Relaxed point defects in BaSnLi2Se4 (I-42m)

Each is one defect in a periodic cell, named by the atoms that it adds and removes. Nearby atoms may have rearranged, and its site needn't be the most stable one. Unless it was free, the lattice is the bulk crystal's, which may come from another functional.

Li in place of one Se atom (Ba6Li13Se23Sn6, charge +2, atomic moments summing to 0.5 μB), loosely relaxed in r2SCAN:
48
Lattice="-7.1397 0 8.5706 -7.1397 0 -8.5706 -3.5699 -10.7096 -4.2853" pbc="T T T"
Sn -10.704 -10.608 -8.621
Ba -7.017 -7.025 -8.354
Se -12.169 -9.222 -7.059
Se -9.26 -5.021 -7.045
Li -10.668 -7.144 -6.392
Li -7.15 -3.589 -6.27
Se -8.554 -8.591 -5.741
Se -12.799 -5.672 -5.698
Se -8.592 -1.441 -5.737
Se -5.606 -5.713 -5.603
Ba -10.618 -10.687 -4.256
Sn -14.216 -7.097 -4.256
Ba -3.578 -3.492 -4.286
Sn -7.144 -7.159 -4.202
Ba -10.694 -3.53 -4.227
Se -5.638 -8.649 -2.759
Se -8.604 -5.684 -2.759
Se -12.827 -1.465 -2.789
Se -5.7 -1.375 -2.846
Li -15.808 -8.661 -2.706
Se -13.091 -8.733 -2.623
Li -4.052 -6.711 -2.622
Se -15.858 -5.977 -2.619
Li -14.286 -3.616 -2.155
Li -3.562 -0.009 -2.175
Li -7.233 -3.466 -2.13
Li -10.763 -0.001 -2.117
Li -10.7 -7.14 -2.029
Se -2.158 -2.239 -1.578
Se -9.253 -9.234 -1.455
Se -12.178 -5.029 -1.466
Se -5.19 -4.879 -1.413
Se -9.299 -2.038 -1.315
Ba -0.217 -0.228 -0.101
Ba -7.146 -7.138 0.032
Sn -3.578 -3.582 0.036
Sn -10.742 -3.603 0.063
Se -12.156 -9.286 1.485
Se -9.276 -5.066 1.528
Se -12.236 -2.104 1.507
Se -4.982 -2.101 1.514
Li -10.293 -0.493 1.501
Li -7.096 -3.584 2.044
Li -10.685 -7.211 2.23
Li -3.582 -0.003 2.232
Se -8.476 -1.559 2.82
Se -8.658 -8.694 3.116
Sn -7.12 -0.013 4.287

Li in place of one Ba atom (Ba5Li13Se24Sn6, charge -1), relaxed in r2SCAN:
48
Lattice="-7.1397 0 8.5706 -7.1397 0 -8.5706 -3.5699 -10.7096 -4.2853" pbc="T T T"
Se -9.229 -9.227 -9.928
Ba -7.135 -7.13 -8.533
Se -12.172 -9.254 -7.051
Se -9.251 -5.003 -7.096
Li -10.698 -7.144 -6.461
Li -7.159 -3.486 -6.474
Li -7.113 -10.701 -6.39
Se -12.834 -5.707 -5.773
Se -8.58 -8.576 -5.732
Se -5.694 -5.671 -5.734
Se -8.622 -1.485 -5.638
Ba -10.719 -10.707 -4.302
Sn -14.317 -7.164 -4.304
Ba -10.732 -3.573 -4.268
Ba -3.588 -3.536 -4.289
Sn -7.143 0.001 -4.262
Sn -7.101 -7.161 -4.233
Se -5.608 -8.651 -2.857
Se -12.834 -8.586 -2.819
Se -8.589 -5.683 -2.789
Se -12.856 -1.434 -2.84
Se -5.674 -1.446 -2.765
Li -14.375 -10.682 -2.225
Li -3.54 -7.21 -2.21
Li -10.712 -7.133 -2.151
Li -14.28 -3.551 -2.092
Li -7.132 -3.565 -2.149
Li -10.73 -0.006 -2.107
Se -9.225 -9.272 -1.54
Se -12.166 -5.017 -1.453
Se -5.002 -5.035 -1.477
Se -9.27 -2.139 -1.452
Se -2.06 -2.075 -1.464
Ba -7.13 -7.182 -0.011
Sn -3.54 -3.546 -0.03
Sn -10.745 -3.546 0.058
Se -12.128 -9.272 1.444
Se -12.238 -2.053 1.427
Se -9.262 -5.045 1.484
Se -5.017 -2.116 1.452
Li -7.143 -3.581 2.107
Li -3.467 -0.029 2.052
Li -10.715 -7.158 2.22
Se -8.623 -1.449 2.749
Se -8.65 -8.645 2.834
Li -10.701 -10.699 3.296
Sn -7.14 -0.002 4.2
Se -8.595 -5.672 5.74

Ba in place of one Se atom (Ba7Li12Se23Sn6, charge +2), loosely relaxed in r2SCAN:
48
Lattice="-7.1397 0 8.5706 -7.1397 0 -8.5706 -3.5699 -10.7096 -4.2853" pbc="T T T"
Sn -10.673 -10.416 -8.349
Ba -6.937 -6.894 -8.301
Se -9.233 -5.017 -7.003
Se -12.302 -9.232 -6.731
Li -10.728 -7.151 -6.348
Li -7.196 -3.471 -6.153
Se -8.493 -8.562 -5.754
Se -12.833 -5.601 -5.674
Se -8.533 -1.349 -5.582
Se -5.532 -5.713 -5.487
Sn -14.225 -7.129 -4.307
Ba -3.647 -3.33 -4.329
Ba -10.493 -10.665 -4.248
Ba -10.613 -3.495 -4.24
Sn -7.131 -7.184 -4.149
Li -4.183 -6.49 -3.067
Se -12.861 -1.494 -2.832
Se -12.978 -8.714 -2.693
Se -5.542 -8.649 -2.747
Se -15.862 -5.924 -2.704
Se -8.574 -5.699 -2.72
Se -5.752 -1.436 -2.67
Ba -16.146 -9.17 -2.346
Li -14.309 -3.679 -2.324
Li -3.636 -0.064 -2.199
Li -10.802 -0.013 -2.167
Li -10.666 -7.144 -2.062
Li -7.182 -3.466 -2.023
Se -2.193 -2.345 -1.637
Se -12.159 -5.002 -1.512
Se -9.192 -9.221 -1.442
Se -5.184 -4.969 -1.361
Se -9.311 -1.992 -1.245
Ba -0.39 -0.366 -0.228
Sn -10.679 -10.706 -0.04
Sn -3.587 -3.637 0.049
Ba -7.096 -7.17 0.106
Sn -10.759 -3.599 0.052
Li -10.035 -0.677 0.996
Se -12.198 -9.309 1.433
Se -9.32 -5.042 1.544
Se -4.937 -2.12 1.541
Se -12.239 -1.995 1.456
Li -7.106 -3.553 2.055
Li -10.698 -7.22 2.186
Li -3.497 -0.042 2.312
Se -8.48 -1.523 2.778
Se -8.702 -8.681 2.981

Ba in place of one Se atom (Ba7Li12Se23Sn6, charge +4), loosely relaxed in r2SCAN:
48
Lattice="-7.1397 0 8.5706 -7.1397 0 -8.5706 -3.5699 -10.7096 -4.2853" pbc="T T T"
Ba -9.383 -9.278 -10.326
Se -9.162 -4.93 -7.068
Se -12.207 -9.101 -6.883
Li -7.097 -10.592 -6.502
Li -14.514 -10.571 -6.311
Li -10.567 -7.011 -6.336
Li -7.078 -3.566 -6.186
Se -8.496 -8.516 -5.841
Se -8.492 -1.337 -5.708
Se -12.879 -5.806 -5.626
Se -5.458 -5.725 -5.522
Ba -10.715 -3.586 -4.387
Sn -7.109 -7.161 -4.212
Ba -10.45 -10.553 -4.12
Sn -14.301 -7.182 -4.08
Sn -7.929 -0.614 -3.425
Li -4.136 -6.551 -3.219
Se -12.788 -1.48 -2.901
Se -5.572 -8.683 -2.807
Se -8.557 -5.643 -2.814
Se -5.652 -1.334 -2.799
Se -13.115 -8.787 -2.48
Se -15.92 -5.955 -2.528
Li -14.354 -3.606 -2.344
Li -7.143 -10.706 -2.064
Li -10.648 -7.113 -2.06
Li -7.057 -3.571 -1.967
Se -2.269 -2.217 -1.737
Se -12.135 -4.946 -1.645
Se -9.175 -9.176 -1.444
Se -5.075 -5.021 -1.434
Se -9.201 -1.873 -1.302
Ba -0.305 -0.321 -0.365
Sn -10.654 -10.706 -0.074
Sn -10.762 -3.594 -0.054
Ba -7.099 -7.101 0.006
Sn -3.547 -3.604 -0.039
Ba -13.966 -6.815 0.231
Li -10.091 -0.538 1.197
Se -12.136 -9.257 1.378
Se -9.262 -4.991 1.409
Se -12.205 -2.01 1.38
Se -4.932 -2.132 1.465
Li -7.019 -3.601 2.04
Li -10.626 -7.237 2.137
Se -8.398 -1.556 2.727
Se -8.811 -8.701 3.292
Ba -10.658 -3.384 4.16

Ba in place of one Se atom (Ba7Li12Se23Sn6, charge +3, atomic moments summing to 0.7 μB), loosely relaxed in r2SCAN:
48
Lattice="-7.1397 0 8.5706 -7.1397 0 -8.5706 -3.5699 -10.7096 -4.2853" pbc="T T T"
Ba -9.604 -9.424 -9.563
Se -12.024 -9.146 -7.191
Se -9.194 -4.972 -7.078
Li -14.39 -10.603 -6.404
Li -7.04 -10.625 -6.389
Li -10.627 -7.001 -6.298
Li -7.12 -3.539 -6.28
Se -8.42 -1.234 -6.005
Se -8.511 -8.507 -5.869
Se -5.469 -5.684 -5.567
Se -12.835 -5.779 -5.539
Ba -10.703 -3.547 -4.399
Sn -7.111 -7.113 -4.265
Ba -10.534 -10.556 -4.225
Sn -14.358 -7.246 -4.145
Sn -8.113 -0.916 -3.501
Li -4.109 -6.609 -3.099
Se -5.63 -1.24 -2.966
Se -5.611 -8.661 -2.866
Se -12.748 -1.437 -2.943
Se -8.562 -5.623 -2.825
Se -15.934 -6.025 -2.561
Se -13.187 -8.811 -2.519
Li -14.295 -3.598 -2.298
Li -7.15 -10.693 -2.174
Li -10.657 -7.067 -2.104
Li -7.096 -3.579 -1.939
Se -12.099 -4.91 -1.574
Se -2.127 -2.17 -1.621
Se -9.21 -9.161 -1.53
Se -5.073 -4.97 -1.426
Se -9.259 -1.967 -1.153
Sn -10.653 -10.686 -0.112
Ba -7.115 -7.125 0.039
Sn -3.521 -3.559 -0.025
Sn -10.776 -3.609 0.134
Ba -13.951 -6.793 0.183
Se -12.142 -9.245 1.346
Se -4.971 -2.11 1.433
Li -10.208 -0.534 1.358
Se -9.257 -5.048 1.533
Se -12.256 -2.031 1.508
Li -10.64 -7.202 2.113
Li -7.015 -3.637 2.097
Se -8.41 -1.573 2.746
Se -8.641 -8.62 2.865
Ba -10.655 -3.414 4.285
Ba -7.231 -0.139 8.196

Ba in place of one Sn atom (Ba7Li12Se24Sn5, charge -2), loosely relaxed in r2SCAN:
48
Lattice="-7.1397 0 8.5706 -7.1397 0 -8.5706 -3.5699 -10.7096 -4.2853" pbc="T T T"
Se -9.019 -9.068 -10.486
Se -9.326 -5.199 -7.144
Se -12.4 -9.064 -6.667
Li -7.253 -3.621 -6.602
Li -14.334 -10.604 -6.336
Li -10.834 -7.144 -6.316
Se -8.814 -1.682 -6.191
Se -8.57 -8.618 -5.76
Se -5.701 -5.659 -5.761
Se -12.899 -5.561 -5.713
Ba -10.657 -3.544 -4.373
Sn -14.28 -7.159 -4.298
Sn -7.14 -7.136 -4.287
Ba -7.149 -0.003 -4.295
Ba -3.63 -3.532 -4.197
Se -5.699 -8.604 -2.809
Se -12.68 -8.489 -2.834
Se -8.572 -5.654 -2.81
Se -12.788 -1.431 -2.843
Se -5.47 -1.661 -2.386
Li -14.217 -10.6 -2.254
Li -3.441 -7.136 -2.271
Li -14.184 -3.574 -2.22
Li -10.636 -7.085 -2.148
Li -7.022 -3.615 -1.986
Li -3.519 -0.11 -2.037
Se -9.223 -9.259 -1.473
Se -12.149 -5.022 -1.46
Se -1.982 -2.227 -1.454
Se -9.264 -2.112 -1.502
Se -4.952 -5.185 -1.431
Ba -14.336 -7.179 -0.106
Sn -10.707 -10.69 -0.005
Sn -3.565 -3.593 0.002
Sn -10.712 -3.544 -0.001
Ba -7.141 -0.007 -0.009
Ba -0.012 -0.001 0
Ba -7.089 -7.174 0.097
Se -5.149 -2.214 1.444
Se -12.188 -9.245 1.452
Se -9.27 -5.008 1.464
Se -12.153 -2.091 1.484
Li -3.61 -0.12 2.024
Li -10.777 -7.08 2.127
Li -7.228 -3.564 2.197
Se -8.739 -8.493 2.815
Se -8.63 -1.427 2.834
Se -8.521 -5.554 5.681

Ba in place of one Sn atom (Ba7Li12Se24Sn5, charge -1, atomic moments summing to 0.6 μB), loosely relaxed in r2SCAN:
48
Lattice="-7.1397 0 8.5706 -7.1397 0 -8.5706 -3.5699 -10.7096 -4.2853" pbc="T T T"
Se -9.039 -9.062 -10.484
Se -9.314 -5.17 -7.128
Se -12.376 -9.064 -6.682
Li -7.221 -3.626 -6.6
Li -14.324 -10.63 -6.343
Li -10.808 -7.134 -6.307
Se -8.811 -1.683 -6.202
Se -8.581 -8.621 -5.76
Se -5.696 -5.677 -5.765
Se -12.889 -5.58 -5.724
Sn -14.28 -7.146 -4.293
Sn -7.139 -7.146 -4.287
Ba -10.681 -3.562 -4.339
Ba -7.142 -0.019 -4.296
Ba -3.617 -3.552 -4.24
Se -5.688 -8.604 -2.801
Se -12.711 -8.499 -2.826
Se -8.574 -5.664 -2.813
Se -12.794 -1.438 -2.836
Se -5.482 -1.669 -2.375
Li -14.222 -10.617 -2.259
Li -3.472 -7.128 -2.276
Li -14.201 -3.577 -2.205
Li -10.647 -7.091 -2.14
Li -7.068 -3.615 -1.992
Li -3.518 -0.092 -2.033
Se -9.228 -9.258 -1.471
Se -12.155 -5.021 -1.461
Se -2.009 -2.214 -1.457
Se -9.261 -2.102 -1.502
Se -4.964 -5.145 -1.449
Ba -14.318 -7.168 -0.07
Sn -10.706 -10.696 -0.005
Sn -3.56 -3.601 0.002
Sn -10.716 -3.539 -0.004
Ba -7.145 -0.001 0.027
Ba -7.107 -7.154 0.065
Se -12.18 -9.248 1.457
Se -9.268 -4.999 1.463
Se -5.106 -2.197 1.45
Se -12.162 -2.084 1.483
Li -3.607 -0.082 2.027
Li -10.758 -7.089 2.117
Li -7.218 -3.559 2.187
Se -8.694 -8.512 2.811
Se -8.626 -1.433 2.83
Ba -10.718 -10.703 4.248
Se -8.542 -5.581 5.699

Sn in place of one Se atom (Ba6Li12Se23Sn7, charge -2), loosely relaxed in r2SCAN:
48
Lattice="-7.1397 0 8.5706 -7.1397 0 -8.5706 -3.5699 -10.7096 -4.2853" pbc="T T T"
Sn -9.09 -9.382 -10.17
Se -9.249 -5.032 -7.135
Se -12.263 -9.327 -6.958
Li -10.717 -7.232 -6.446
Li -7.216 -3.426 -6.348
Se -8.582 -8.616 -5.825
Se -12.75 -5.72 -5.78
Se -5.715 -5.618 -5.819
Se -8.767 -1.513 -5.64
Ba -3.736 -10.683 -4.372
Sn -14.284 -7.141 -4.346
Sn -7.157 -7.133 -4.335
Ba -10.743 -3.61 -4.172
Sn -7.195 -0.019 -4.226
Se -12.694 -8.522 -2.915
Se -5.632 -8.522 -2.857
Se -8.599 -5.713 -2.822
Se -12.812 -1.449 -2.752
Se -5.819 -1.613 -2.701
Li -3.574 -7.05 -2.396
Li -3.708 -0.026 -2.391
Li -14.248 -3.618 -2.205
Li -10.678 -7.09 -2.139
Li -13.757 -10.609 -2.036
Li -7.248 -3.626 -1.993
Li -10.686 -0.099 -1.934
Se -12.17 -5.068 -1.559
Se -2.15 -2.151 -1.557
Se -9.208 -9.277 -1.521
Se -5.02 -5.091 -1.486
Se -9.348 -2.235 -1.314
Ba -14.214 -7.048 -0.075
Ba -7.159 -0.091 -0.071
Ba -7.104 -7.204 0.035
Sn -3.582 -3.598 -0.04
Sn -10.978 -3.555 0.294
Se -12.163 -9.232 1.367
Se -9.146 -5.126 1.446
Se -5.033 -2.171 1.452
Se -12.201 -1.199 1.795
Li -10.648 -7.079 2.118
Li -7.109 -3.702 2.065
Li -3.552 -0.05 2.156
Se -8.624 -8.645 2.829
Se -8.432 -1.548 2.827
Ba -10.785 -3.47 4.166
Sn -7.059 -0.005 4.284
Se -8.609 -5.628 5.64

Sn in place of one Se atom (Ba6Li12Se23Sn7, charge -1, atomic moments summing to 0.5 μB), relaxed in r2SCAN:
48
Lattice="-7.1397 0 8.5706 -7.1397 0 -8.5706 -3.5699 -10.7096 -4.2853" pbc="T T T"
Sn -9.087 -9.396 -10.166
Se -9.247 -5.038 -7.117
Se -12.269 -9.299 -6.941
Li -10.713 -7.215 -6.419
Li -7.226 -3.439 -6.321
Se -8.554 -8.613 -5.817
Se -12.768 -5.733 -5.75
Se -5.684 -5.609 -5.819
Se -8.777 -1.49 -5.689
Sn -14.295 -7.155 -4.314
Sn -7.126 -7.118 -4.345
Ba -10.724 -3.594 -4.181
Sn -7.269 -0.023 -4.222
Se -12.715 -8.544 -2.871
Se -5.644 -8.556 -2.848
Se -8.567 -5.704 -2.835
Se -12.811 -1.448 -2.751
Se -5.786 -1.541 -2.745
Li -3.645 -6.953 -2.381
Li -3.658 -0.045 -2.293
Li -10.674 -7.093 -2.155
Li -14.244 -3.623 -2.25
Li -7.233 -3.579 -2.016
Li -10.695 -0.092 -1.924
Se -12.155 -5.06 -1.579
Se -2.157 -2.188 -1.575
Se -9.222 -9.261 -1.508
Se -5.069 -5.042 -1.482
Se -9.322 -2.21 -1.32
Ba -14.189 -7.002 -0.063
Ba -7.13 -0.077 -0.064
Ba -0.201 -0.037 -0.122
Ba -7.137 -7.191 0.047
Sn -3.581 -3.606 -0.021
Sn -10.963 -3.545 0.27
Se -12.193 -9.261 1.363
Se -5.036 -2.169 1.448
Se -9.17 -5.123 1.466
Se -12.196 -1.203 1.791
Li -10.649 -7.108 2.117
Li -7.093 -3.723 2.053
Li -10.114 -0.014 2.081
Li -3.603 -0.038 2.147
Se -8.398 -1.592 2.828
Se -8.644 -8.656 2.864
Ba -10.756 -3.476 4.173
Sn -7.064 -0.012 4.28
Se -8.625 -5.65 5.682

Sn in place of one Li atom (Ba6Li11Se24Sn7, charge +3), loosely relaxed in r2SCAN:
48
Lattice="-7.1397 0 8.5706 -7.1397 0 -8.5706 -3.5699 -10.7096 -4.2853" pbc="T T T"
Se -9.361 -9.162 -9.889
Se -12.221 -9.191 -7.04
Se -9.163 -5.06 -7.033
Li -14.317 -10.705 -6.421
Li -7.103 -10.671 -6.441
Li -10.695 -7.135 -6.393
Li -7.091 -3.537 -6.401
Se -8.66 -1.435 -5.795
Se -8.546 -8.581 -5.702
Se -12.873 -5.716 -5.715
Se -5.613 -5.629 -5.729
Sn -14.225 -7.31 -4.331
Sn -7.198 -6.968 -4.331
Ba -10.753 -3.598 -4.267
Sn -7.335 -0.048 -4.186
Se -5.602 -8.503 -2.897
Se -12.781 -1.427 -2.861
Se -5.68 -1.41 -2.852
Se -12.83 -8.632 -2.728
Se -8.561 -5.616 -2.723
Li -7.284 -3.423 -2.25
Li -10.703 -7.122 -2.161
Sn -3.571 -7.148 -2.15
Li -14.167 -3.42 -2.101
Se -2.111 -2.175 -1.559
Se -9.217 -9.256 -1.547
Se -12.207 -5.004 -1.509
Se -9.295 -2.061 -1.477
Se -4.919 -5.144 -1.334
Sn -10.676 -10.7 -0.048
Sn -10.75 -3.537 -0.025
Ba -7.112 -0.007 0.007
Ba -7.3 -7.161 0.085
Ba -14.142 -7.128 0.083
Sn -3.397 -3.551 0.095
Se -5.075 -2.247 1.412
Se -12.126 -9.277 1.463
Se -9.326 -5.008 1.47
Se -12.183 -2.046 1.462
Li -10.523 -0.122 1.945
Li -7.192 -3.639 2.116
Li -10.718 -7.144 2.154
Li -3.743 -0.213 2.288
Se -8.672 -8.645 2.844
Se -8.512 -1.487 2.766
Ba -10.701 -3.428 4.189
Se -8.69 -5.781 5.669
Ba -7.161 -0.109 8.487

Sn in place of one Li atom (Ba6Li11Se24Sn7, charge +2, atomic moments summing to 0.6 μB), loosely relaxed in r2SCAN:
48
Lattice="-7.1397 0 8.5706 -7.1397 0 -8.5706 -3.5699 -10.7096 -4.2853" pbc="T T T"
Se -9.384 -9.119 -10.009
Sn -10.862 -10.689 -8.544
Se -12.235 -9.222 -7.044
Se -9.157 -5.035 -7.038
Li -10.702 -7.134 -6.483
Li -14.305 -10.694 -6.355
Li -7.133 -10.672 -6.42
Li -7.078 -3.562 -6.357
Se -8.621 -8.587 -5.769
Se -12.808 -5.7 -5.775
Se -8.639 -1.469 -5.775
Se -5.618 -5.721 -5.622
Sn -14.17 -7.181 -4.281
Sn -7.257 -7.099 -4.28
Ba -10.745 -3.588 -4.262
Se -5.679 -1.385 -2.897
Se -5.854 -8.673 -2.776
Se -15.578 -5.605 -2.785
Se -12.777 -1.401 -2.814
Se -12.8 -8.616 -2.74
Sn -3.577 -7.138 -2.708
Se -8.601 -5.64 -2.737
Li -7.195 -3.485 -2.241
Li -10.702 -7.133 -2.128
Li -14.166 -3.41 -2.07
Se -9.225 -9.277 -1.503
Se -12.188 -5.006 -1.458
Se -9.263 -2.1 -1.468
Se -2.122 -2.142 -1.533
Se -4.911 -5.171 -1.446
Sn -10.698 -10.698 -0.009
Sn -10.716 -3.552 0.007
Sn -3.437 -3.614 0.032
Ba -0.048 -0.086 -0.023
Ba -7.131 -0.013 -0.001
Ba -7.241 -7.151 0.076
Ba -14.207 -7.14 0.069
Se -5.075 -2.249 1.373
Se -12.138 -9.259 1.498
Se -9.307 -5.027 1.507
Se -12.175 -2.076 1.478
Li -10.624 -0.047 2.037
Li -10.718 -7.146 2.143
Li -7.178 -3.622 2.146
Li -3.716 -0.217 2.228
Se -8.545 -1.459 2.788
Se -8.666 -8.565 2.957
Ba -10.68 -3.453 4.227

Sn in place of one Ba atom (Ba5Li12Se24Sn7, charge +2), relaxed in r2SCAN:
48
Lattice="-7.1397 0 8.5706 -7.1397 0 -8.5706 -3.5699 -10.7096 -4.2853" pbc="T T T"
Se -9.221 -9.255 -9.934
Ba -7.172 -7.139 -8.551
Se -12.187 -9.216 -7.099
Se -9.261 -5.058 -7.012
Li -14.216 -10.702 -6.455
Li -7.223 -3.457 -6.511
Li -10.744 -7.166 -6.439
Se -8.573 -8.642 -5.807
Se -5.661 -5.634 -5.843
Se -12.97 -5.738 -5.728
Se -8.634 -1.508 -5.615
Sn -6.99 -7.26 -4.427
Ba -10.68 -3.658 -4.266
Ba -3.622 -3.573 -4.258
Sn -7.146 -0.009 -4.266
Sn -14.339 -7.148 -4.131
Se -5.278 -8.918 -3.243
Se -12.82 -8.617 -2.759
Se -8.371 -5.859 -2.807
Se -5.677 -1.486 -2.781
Li -14.399 -10.666 -2.237
Li -10.64 -7.172 -2.187
Li -7.108 -3.593 -2.193
Li -3.608 -0.029 -2.155
Li -3.503 -7.232 -2.143
Li -14.268 -3.612 -2.062
Se -12.153 -5.076 -1.552
Se -9.253 -2.148 -1.578
Se -9.166 -9.26 -1.531
Se -4.968 -4.994 -1.424
Se -1.972 -1.987 -1.262
Sn -10.841 -3.454 -0.128
Ba -7.159 -0.029 -0.056
Ba -7.179 -7.069 0.077
Sn -3.556 -3.559 0.138
Se -12.488 -1.811 1.082
Se -9.396 -4.875 1.45
Se -12.062 -9.332 1.497
Se -5.066 -2.129 1.565
Li -3.427 -0.087 2.048
Li -10.735 -7.038 2.143
Li -7.209 -3.564 2.124
Se -8.669 -1.461 2.767
Se -8.769 -8.67 2.982
Sn -10.749 -10.622 3.58
Sn -7.128 -0.007 4.108
Se -8.663 -5.642 5.842
Se -5.805 -1.334 5.857

Sn in place of one Ba atom (Ba5Li12Se24Sn7, charge +3, atomic moments summing to 0.6 μB), loosely relaxed in r2SCAN:
48
Lattice="-7.1397 0 8.5706 -7.1397 0 -8.5706 -3.5699 -10.7096 -4.2853" pbc="T T T"
Se -9.297 -9.291 -9.94
Ba -7.142 -7.09 -8.551
Se -12.206 -9.206 -7.058
Se -9.252 -5.034 -6.994
Li -7.161 -3.482 -6.519
Li -14.244 -10.692 -6.406
Li -10.763 -7.143 -6.417
Se -5.633 -5.645 -5.851
Se -8.563 -8.619 -5.831
Se -12.972 -5.745 -5.703
Se -8.568 -1.486 -5.692
Sn -6.962 -7.26 -4.432
Ba -10.694 -3.674 -4.265
Ba -3.589 -3.583 -4.246
Sn -7.185 -0.027 -4.169
Sn -14.353 -7.154 -4.12
Se -5.252 -8.979 -3.278
Se -8.345 -5.872 -2.812
Se -5.667 -1.487 -2.757
Se -12.864 -8.627 -2.716
Li -14.412 -10.701 -2.255
Li -10.657 -7.175 -2.182
Li -7.107 -3.606 -2.164
Li -3.532 -7.186 -2.132
Li -14.27 -3.616 -2.086
Li -3.583 -0.024 -2.145
Se -12.148 -5.066 -1.578
Se -9.244 -2.147 -1.612
Se -9.166 -9.247 -1.545
Se -4.978 -4.984 -1.4
Se -1.969 -1.99 -1.274
Sn -10.838 -3.446 -0.152
Ba -7.155 -0.019 -0.024
Ba -7.206 -7.056 0.102
Sn -3.547 -3.543 0.141
Se -12.519 -1.778 1.008
Se -9.406 -4.85 1.44
Se -12.061 -9.328 1.482
Se -5.045 -2.13 1.589
Li -10.71 -7.045 2.129
Li -7.201 -3.567 2.135
Li -3.455 -0.082 2.059
Se -8.673 -1.469 2.746
Se -8.783 -8.681 3.004
Sn -10.745 -10.657 3.516
Sn -7.134 -0.004 4.083
Se -5.802 -1.341 5.825
Se -8.665 -5.657 5.869

Sn in place of one Ba atom (Ba5Li12Se24Sn7, charge +1, atomic moments summing to 0.6 μB), relaxed in r2SCAN:
48
Lattice="-7.1397 0 8.5706 -7.1397 0 -8.5706 -3.5699 -10.7096 -4.2853" pbc="T T T"
Se -9.231 -9.249 -9.98
Ba -7.168 -7.146 -8.555
Se -12.179 -9.238 -7.094
Se -9.263 -5.039 -7.056
Li -10.729 -7.162 -6.452
Li -7.194 -3.472 -6.51
Se -8.587 -8.609 -5.792
Se -12.901 -5.721 -5.753
Se -5.694 -5.646 -5.821
Se -8.632 -1.494 -5.667
Sn -7.062 -7.201 -4.359
Ba -10.695 -3.619 -4.276
Ba -3.625 -3.552 -4.305
Sn -7.149 -0.003 -4.298
Sn -14.318 -7.142 -4.205
Se -5.451 -8.772 -3.099
Se -12.834 -8.613 -2.79
Se -8.488 -5.778 -2.809
Se -5.686 -1.462 -2.794
Se -12.907 -1.371 -2.719
Li -14.382 -10.685 -2.236
Li -10.677 -7.164 -2.185
Li -3.523 -7.215 -2.182
Li -7.122 -3.585 -2.178
Li -14.265 -3.602 -2.076
Li -10.666 -0.003 -2.136
Li -3.606 -0.017 -2.136
Se -9.194 -9.264 -1.517
Se -12.153 -5.067 -1.523
Se -4.99 -5.018 -1.469
Se -9.252 -2.156 -1.532
Se -2.023 -2.043 -1.352
Sn -10.778 -3.527 -0.057
Ba -7.141 -7.11 0.012
Ba -7.152 -0.018 -0.038
Sn -3.568 -3.569 0.061
Se -12.335 -1.964 1.237
Se -12.079 -9.326 1.525
Se -9.315 -4.967 1.462
Se -5.048 -2.123 1.506
Li -3.453 -0.055 2.039
Li -7.177 -3.571 2.121
Li -10.732 -7.065 2.181
Se -8.643 -1.456 2.778
Se -8.715 -8.642 2.915
Sn -10.75 -10.622 3.69
Sn -7.124 -0.013 4.168
Se -8.639 -5.649 5.788
